Relaxed surfaces of As2SiO5 (Cmc21)

Miller indices refer to the conventional cell with roughly a = 9.9 Å, b = 10.8 Å, c = 4.8 Å. A slab's termination, or an adsorbate's site, needn't be the most stable one. Unless it was free, the lattice is the bulk crystal's, which may come from another functional.

A (110) slab (8 As, 20 O and 4 Si atoms), relaxed in r2SCAN:
32
Lattice="4.7927 0 0 0 7.3166 0 0 0 27.1291" pbc="T T F"
As 4.757 1.158 6.928
O 3.073 1.528 7.402
O 0.104 6.901 7.756
O 0.678 2.273 8.141
As 2.355 2.847 8.409
Si 0.463 6.647 9.323
O 2.033 6.931 9.553
O 0.14 5.105 9.737
O 2.546 2.183 10.061
O 4.431 0.355 10.262
Si 2.86 0.641 10.487
As 4.749 4.446 11.393
O 3.071 5.006 11.674
O 2.511 0.391 12.059
O 0.675 5.771 12.383
As 2.354 6.127 12.892
As 4.75 1.792 14.237
O 3.071 2.148 14.746
O 0.115 0.211 15.071
O 0.674 2.912 15.455
As 2.352 3.472 15.736
Si 0.464 7.278 16.642
O 2.034 0.247 16.867
O 0.15 5.736 17.068
O 2.536 2.814 17.392
O 4.429 0.987 17.576
Si 2.859 1.272 17.806
As 4.751 5.071 18.72
O 3.075 5.646 18.988
O 2.501 1.017 19.373
O 0.677 6.391 19.727
As 2.361 6.761 20.202

A (310) slab (16 As, 40 O and 8 Si atoms), relaxed in r2SCAN:
64
Lattice="4.7927 0 0 0 16.8902 0 0 0 29.7767" pbc="T T F"
As 4.774 15.724 7.148
O 3.087 16.301 7.333
O 0.69 0.465 7.427
As 2.378 1.068 7.383
O 0.148 14.949 8.738
O 2.523 1.499 9.097
Si 0.476 15.666 10.167
O 2.047 16.024 10.209
O 4.443 0.158 10.289
Si 2.873 0.517 10.351
As 4.745 10.062 10.547
O 3.062 10.588 10.846
O 0.668 11.561 11.221
As 2.342 12.199 11.246
O 0.121 14.662 11.395
O 2.549 1.244 11.766
O 0.094 8.943 11.928
As 4.739 3.723 12.811
O 2.52 12.256 13.03
O 3.063 4.243 13.149
As 4.763 15.109 13.125
O 3.085 15.717 13.06
O 0.693 16.746 13.105
As 2.36 0.462 13.37
O 0.668 5.216 13.498
As 2.341 5.855 13.538
Si 0.446 9.344 13.467
O 2.017 9.692 13.563
O 4.415 10.662 13.911
Si 2.843 11.001 14.022
O 0.107 2.6 14.208
O 0.119 8.098 14.457
O 2.515 5.883 15.32
O 2.504 11.381 15.568
Si 0.447 2.98 15.755
O 2.019 3.32 15.866
O 4.414 4.29 16.213
As 4.737 8.127 16.239
Si 2.842 4.638 16.31
O 3.064 8.766 16.279
As 4.756 13.519 16.406
O 0.667 9.738 16.628
O 0.124 1.726 16.747
O 3.09 14.126 16.672
O 0.688 15.155 16.716
As 2.366 15.763 16.652
As 2.343 10.258 16.965
O 2.49 5.038 17.849
O 0.153 12.737 18.011
O 2.518 16.21 18.382
As 4.739 1.782 18.531
O 3.064 2.421 18.556
O 0.665 3.393 18.93
As 2.348 3.92 19.23
Si 0.476 13.464 19.425
O 2.046 13.823 19.488
O 4.443 14.847 19.568
Si 2.872 15.205 19.61
O 0.127 12.483 20.679
O 2.544 15.922 21.038
As 4.775 12.913 22.394
O 3.087 13.516 22.35
O 0.691 14.571 22.444
As 2.377 15.148 22.629

A (100) slab (12 As, 30 O and 6 Si atoms), relaxed in r2SCAN:
48
Lattice="4.7927 0 0 0 10.7644 0 0 0 29.8177" pbc="T T F"
As 2.359 1.124 7.019
As 4.756 9.641 7.019
O 0.672 0.529 7.132
O 3.069 10.235 7.132
O 2.515 1.727 8.68
O 0.119 9.037 8.68
O 4.426 0.515 10.018
Si 2.855 0.874 10.028
Si 0.459 9.89 10.028
O 2.03 10.25 10.018
O 2.514 1.744 11.357
O 0.118 9.021 11.357
As 4.761 4.261 11.895
As 2.365 6.503 11.895
O 3.084 4.861 12.066
O 0.688 5.904 12.066
O 0.669 0.518 12.875
O 3.065 10.247 12.875
As 2.343 1.129 13.034
As 4.74 9.636 13.034
O 0.143 3.634 13.569
O 2.539 7.13 13.569
Si 0.471 4.503 14.909
O 2.04 4.874 14.909
O 4.437 5.89 14.909
Si 2.868 6.262 14.909
O 0.143 3.634 16.249
O 2.539 7.13 16.249
As 2.343 1.129 16.784
As 4.74 9.636 16.784
O 0.669 0.518 16.943
O 3.065 10.247 16.943
O 3.084 4.861 17.752
O 0.688 5.904 17.752
As 4.761 4.261 17.923
As 2.365 6.503 17.923
O 2.514 1.744 18.46
O 0.118 9.021 18.46
O 4.426 0.515 19.799
Si 2.855 0.874 19.789
Si 0.459 9.89 19.789
O 2.03 10.25 19.799
O 2.515 1.727 21.137
O 0.119 9.037 21.137
O 0.672 0.529 22.686
O 3.069 10.235 22.686
As 2.359 1.124 22.799
As 4.756 9.641 22.799

A (130) slab (16 As, 40 O and 8 Si atoms), relaxed in r2SCAN:
64
Lattice="4.7927 0 0 0 15.8127 0 0 0 28.1914" pbc="T T F"
O 0.082 1.135 6.955
As 4.731 2.873 7.32
O 0.1 14.299 7.36
O 3.048 2.835 7.929
Si 0.436 15.758 8.001
As 4.731 12.744 8.196
O 2.006 0.003 8.361
O 3.044 12.948 8.768
O 0.654 2.953 8.966
O 4.405 0.138 9.381
As 2.329 3.223 9.539
Si 2.834 0.208 9.731
O 0.647 13.098 9.817
O 2.506 1.655 10.402
As 4.789 8.65 10.426
As 2.334 13.066 10.421
O 0.135 6.88 10.599
O 2.495 14.809 10.772
O 3.104 8.82 11.004
O 0.152 4.47 11.756
Si 0.486 6.052 11.956
O 0.71 9.225 11.968
O 2.056 6.219 12.28
As 2.386 9.648 12.446
As 4.775 3.238 13.043
As 4.773 15.265 13.118
O 4.454 6.651 13.21
O 0.147 13.486 13.294
O 3.095 3.629 13.514
Si 2.884 6.813 13.534
O 2.565 8.401 13.719
O 3.1 15.383 13.75
O 0.704 4.094 14.441
O 0.169 11.075 14.472
O 0.699 0.034 14.678
Si 0.488 12.664 14.657
O 2.544 5.991 14.897
O 2.058 12.825 14.982
As 2.379 0.426 15.149
As 2.376 4.212 15.074
As 4.782 9.829 15.745
O 4.452 13.257 15.912
O 3.106 10.251 16.224
Si 2.882 13.425 16.235
O 2.549 15.006 16.435
O 0.708 10.656 17.187
O 0.099 4.668 17.419
O 2.531 12.596 17.593
O 0.11 2.009 17.789
As 4.73 6.41 17.771
As 2.392 10.826 17.766
O 3.044 6.378 18.374
Si 0.437 3.456 18.46
As 4.725 0.441 18.652
O 2.009 3.526 18.81
O 3.05 0.71 19.226
O 0.647 6.528 19.423
O 4.402 3.66 19.83
As 2.335 6.733 19.996
Si 2.832 3.719 20.19
O 0.651 0.828 20.263
O 2.496 5.177 20.831
As 2.334 0.791 20.872
O 2.478 2.529 21.236
